Relaxed point defects in SnZnCl6 (P312)

Each is one defect in a periodic cell, named by the atoms that it adds and removes. Nearby atoms may have rearranged, and its site needn't be the most stable one. Unless it was free, the lattice is the bulk crystal's, which may come from another functional.

One Cl vacancy (Cl35Sn6Zn6, charge +1), relaxed in r2SCAN+rVV10:
47
Lattice="9.0657 5.2341 0 0 10.4681 0 0 0 11.2167" pbc="T T T"
Sn 3.028 5.181 0.018
Sn 6.034 10.397 0.003
Cl 3.934 3.385 1.417
Cl 0.96 5.198 1.383
Cl 7.025 5.152 1.355
Cl 4.062 6.915 1.392
Cl 0.939 8.754 1.415
Cl 3.98 10.421 1.402
Cl 7.067 12.17 1.367
Cl 7.063 8.723 1.48
Zn 6.012 13.921 2.747
Zn 3.198 8.75 2.935
Zn 8.981 9.054 3.072
Cl 8.141 7.023 4.03
Cl 1.995 10.574 4.104
Cl 2.003 3.552 4.227
Cl 5.067 5.277 4.205
Cl 2.009 7.061 4.159
Cl 5.162 8.689 4.246
Cl 4.951 12.225 4.201
Cl 8.038 14.014 4.213
Cl 8.03 10.744 4.275
Sn 0.002 0.052 5.588
Sn 3.059 5.326 5.573
Sn 5.977 10.535 5.657
Cl 1.03 8.772 6.949
Cl 3.938 3.489 6.976
Cl 1.017 5.436 6.956
Cl 7.089 5.362 7.031
Cl 4.1 7.001 7.027
Cl 7.088 8.753 6.951
Cl 3.967 10.506 7.001
Cl 7.011 12.269 7.037
Cl 1.024 1.787 7.051
Zn 0.104 3.665 8.22
Zn 5.871 3.49 8.34
Zn 3.066 8.683 8.481
Cl 8.013 13.667 9.623
Cl 2.022 3.436 9.811
Cl 5.079 5.19 9.813
Cl 1.988 6.92 9.841
Cl 5.121 8.602 9.806
Cl 1.996 10.38 9.83
Cl 8.084 10.358 9.81
Cl 4.946 12.093 9.848
Cl 8.235 6.911 10.158
Sn 8.918 15.31 11.013

One interstitial Zn atom (Cl36Sn6Zn7, charge +2), relaxed in r2SCAN+rVV10:
49
Lattice="9.0657 5.2341 0 0 10.4681 0 0 0 11.2167" pbc="T T T"
Zn 6.008 3.494 0.008
Sn 6.021 10.335 0.007
Cl 1.092 1.769 1.419
Cl 4.001 3.556 1.374
Cl 7.082 5.209 1.376
Cl 0.918 5.318 1.423
Cl 4.043 6.971 1.382
Cl 7.03 8.649 1.423
Cl 0.96 8.711 1.357
Cl 4.012 10.49 1.401
Cl 6.959 12.238 1.421
Zn 3.015 8.701 2.684
Zn 0.015 3.493 2.808
Zn 6.11 13.909 3.626
Cl 2.068 3.498 4.178
Cl 5.02 5.325 4.198
Cl 8.079 6.94 4.174
Cl 1.971 7.016 4.202
Cl 5.056 8.63 4.193
Cl 2.113 10.491 4.173
Cl 8.026 10.492 4.179
Cl 8.247 13.906 4.24
Cl 4.934 12.12 4.274
Sn 2.925 5.299 5.606
Sn 6.052 10.304 5.611
Sn 0.172 10.564 5.601
Cl 7.095 5.407 6.921
Cl 1.114 1.792 7.029
Cl 3.957 3.466 6.997
Cl 0.958 5.274 7.005
Cl 4.056 6.935 7.038
Cl 7.088 8.649 7.034
Cl 0.984 8.756 7.036
Cl 4.074 10.486 7.038
Cl 7.174 12.102 6.998
Zn 6.13 13.986 7.596
Zn 3.032 8.717 8.408
Zn 0.004 3.502 8.521
Cl 2.018 3.473 9.816
Cl 4.977 5.188 9.83
Cl 1.9 7.003 9.79
Cl 8.021 6.966 9.822
Cl 5.056 8.619 9.792
Cl 2.065 10.518 9.794
Cl 7.977 14.013 9.787
Cl 8.043 10.499 9.853
Cl 5.059 12.173 9.856
Sn 0.093 0.072 11.208
Sn 2.881 5.304 11.211

One interstitial Sn atom (Cl36Sn7Zn6, charge +4), relaxed in r2SCAN+rVV10:
49
Lattice="9.0657 5.2341 0 0 10.4681 0 0 0 11.2167" pbc="T T T"
Sn 6.022 3.495 -0.001
Sn 6.038 10.142 0.002
Cl 0.978 8.765 1.349
Cl 4.025 3.57 1.392
Cl 7.092 5.202 1.381
Cl 3.997 6.963 1.359
Cl 4.068 10.479 1.359
Cl 6.988 12.202 1.396
Cl 1.165 1.817 1.475
Cl 0.853 5.348 1.47
Cl 7.056 8.556 1.457
Zn 3.019 8.721 2.757
Zn 0.012 3.488 2.944
Zn 6.081 13.962 4.054
Cl 2.087 3.504 4.163
Cl 4.971 5.38 4.204
Cl 8.059 6.907 4.165
Cl 1.928 7.042 4.208
Cl 5.049 8.602 4.177
Cl 2.138 10.507 4.185
Cl 8.012 10.5 4.158
Cl 4.952 12.092 4.246
Cl 8.257 13.923 4.218
Sn 2.865 5.328 5.607
Sn 6.052 10.252 5.603
Sn 0.192 10.573 5.603
Cl 1.121 1.8 7.03
Cl 3.897 3.48 7.001
Cl 0.919 5.28 7.014
Cl 7.104 5.381 6.955
Cl 7.083 8.598 7.016
Cl 4.093 10.51 7.04
Cl 7.188 12.055 6.997
Cl 4.052 6.918 7.055
Cl 0.95 8.753 7.05
Zn 6.085 13.927 7.237
Zn 3.027 8.721 8.265
Zn 0 3.49 8.458
Cl 1.839 7.063 9.746
Cl 5.056 8.554 9.734
Cl 2.156 10.552 9.744
Cl 4.964 5.205 9.826
Cl 8.07 6.938 9.844
Cl 5.081 12.192 9.822
Cl 8.021 14.017 9.809
Cl 2.02 3.526 9.854
Cl 8.01 10.467 9.855
Sn 0.279 0.174 11.212
Sn 2.718 5.407 11.215

One interstitial Sn atom (Cl36Sn7Zn6, charge +2), relaxed in r2SCAN+rVV10:
49
Lattice="9.0657 5.2341 0 0 10.4681 0 0 0 11.2167" pbc="T T T"
Cl 0.813 1.845 1.282
Cl 4.214 3.614 1.278
Cl 7.027 5.302 1.33
Cl 7 8.684 1.34
Cl 4.045 10.244 1.264
Cl 1.063 5.288 1.408
Cl 4.1 6.954 1.35
Cl 0.945 8.764 1.417
Cl 7.063 12.146 1.421
Sn 3.024 1.746 2.805
Zn 3.017 8.417 2.805
Zn 8.816 8.868 2.803
Zn 6.312 14.096 2.797
Cl 4.96 5.263 4.182
Cl 8.04 6.897 4.185
Cl 5.102 8.742 4.187
Cl 1.811 3.607 4.325
Cl 1.939 6.953 4.276
Cl 2.009 10.239 4.315
Cl 8.06 10.534 4.252
Cl 5.237 12.309 4.342
Cl 8.116 13.903 4.261
Sn 8.959 5.235 5.726
Sn 3.071 5.327 5.735
Sn 6.095 10.37 5.735
Cl 1.071 1.712 7.004
Cl 3.982 3.455 6.998
Cl 6.932 5.262 7.014
Cl 4.112 7.065 7.037
Cl 7.115 8.612 7.018
Cl 4.017 10.537 6.996
Cl 1.027 5.308 7.07
Cl 0.948 8.712 7.063
Cl 7.099 12.155 7.088
Zn 0.075 3.451 8.413
Zn 5.983 3.454 8.409
Zn 3.026 8.799 8.41
Cl 5.016 5.294 9.742
Cl 5.116 8.708 9.733
Cl 2.073 3.447 9.811
Cl 8.007 6.929 9.753
Cl 1.935 7.073 9.803
Cl 2.021 10.526 9.816
Cl 8.18 10.477 9.8
Cl 4.973 12.191 9.83
Cl 8.03 13.843 9.78
Sn 2.966 5.327 11.089
Sn 6.149 10.472 11.086
Sn 9.009 15.61 11.084

Sn in place of one Zn atom (Cl36Sn7Zn5, charge +2), loosely relaxed in r2SCAN+rVV10:
48
Lattice="9.0657 5.2341 0 0 10.4681 0 0 0 11.2167" pbc="T T T"
Cl 1.085 1.76 1.429
Cl 4.013 3.487 1.382
Cl 0.949 5.293 1.41
Cl 7.054 5.261 1.379
Cl 4.053 6.954 1.407
Cl 0.982 8.723 1.395
Cl 7.034 8.661 1.422
Cl 4.036 10.501 1.393
Cl 7.065 12.199 1.389
Sn 0.009 3.487 2.799
Zn 3.024 8.718 2.8
Zn 6.049 13.958 2.806
Cl 2.041 3.409 4.169
Cl 5.023 5.257 4.199
Cl 1.992 6.96 4.22
Cl 7.983 6.998 4.189
Cl 5.055 8.714 4.212
Cl 2.005 10.484 4.213
Cl 8.1 10.512 4.17
Cl 5.012 12.186 4.207
Cl 8.091 13.946 4.193
Sn 3.077 5.338 5.681
Sn 0.057 10.369 5.678
Sn 5.924 10.467 5.683
Cl 1.018 1.736 6.987
Cl 3.99 3.478 6.971
Cl 1.003 5.25 6.963
Cl 7.06 5.287 6.968
Cl 1.016 8.627 7.049
Cl 7.045 8.723 6.972
Cl 3.94 10.527 7.048
Cl 7.089 12.18 6.986
Cl 4.118 7.023 7.067
Zn 6.045 13.955 8.336
Zn 0.004 3.487 8.412
Zn 3.023 8.725 8.484
Cl 2.03 3.48 9.828
Cl 5.122 5.275 9.76
Cl 1.975 6.943 9.85
Cl 5.084 8.704 9.831
Cl 2.003 10.508 9.837
Cl 8.054 10.473 9.839
Cl 4.942 12.259 9.77
Cl 8.066 13.854 9.751
Cl 8.043 6.973 9.853
Sn 3.135 5.232 11.138
Sn 5.984 10.569 11.136
Sn 9.003 15.6 11.134

One Zn vacancy (Cl36Sn6Zn5, charge -2), relaxed in r2SCAN+rVV10:
47
Lattice="9.0657 5.2341 0 0 10.4681 0 0 0 11.2167" pbc="T T T"
Sn 0.04 0.032 0.036
Sn 2.975 5.258 0.038
Sn 6.05 10.419 0.038
Cl 0.981 1.708 1.365
Cl 4.029 3.481 1.41
Cl 1.057 5.249 1.355
Cl 7.038 5.248 1.403
Cl 4.099 7.008 1.391
Cl 1.008 8.661 1.377
Cl 7.034 8.763 1.355
Cl 3.969 10.519 1.373
Cl 7.071 12.212 1.422
Zn 3.027 8.729 2.799
Zn 6.049 13.957 2.805
Cl 2.038 3.533 4.239
Cl 5.093 5.268 4.221
Cl 8.071 6.936 4.247
Cl 1.999 6.986 4.203
Cl 5.048 8.71 4.181
Cl 2.022 10.48 4.189
Cl 8.016 10.465 4.246
Cl 4.968 12.243 4.231
Cl 8.072 13.885 4.214
Sn 3.014 5.187 5.567
Sn 9.023 5.267 5.565
Sn 6.094 10.492 5.565
Cl 1.045 1.729 7.034
Cl 1.008 5.283 7.032
Cl 4.05 6.956 6.975
Cl 0.98 8.731 6.965
Cl 7.023 8.709 7.029
Cl 4.045 10.501 6.96
Cl 4.045 3.485 7.06
Cl 7.03 5.238 7.053
Cl 7.061 12.231 7.068
Zn 0.003 3.49 8.412
Zn 3.028 8.722 8.376
Zn 6.049 13.959 8.441
Cl 2.051 3.466 9.787
Cl 5.018 5.257 9.849
Cl 2.007 6.999 9.768
Cl 8.02 6.955 9.791
Cl 5.029 8.708 9.754
Cl 2.03 10.461 9.755
Cl 8.06 10.503 9.788
Cl 8.092 13.953 9.845
Cl 5.02 12.187 9.86
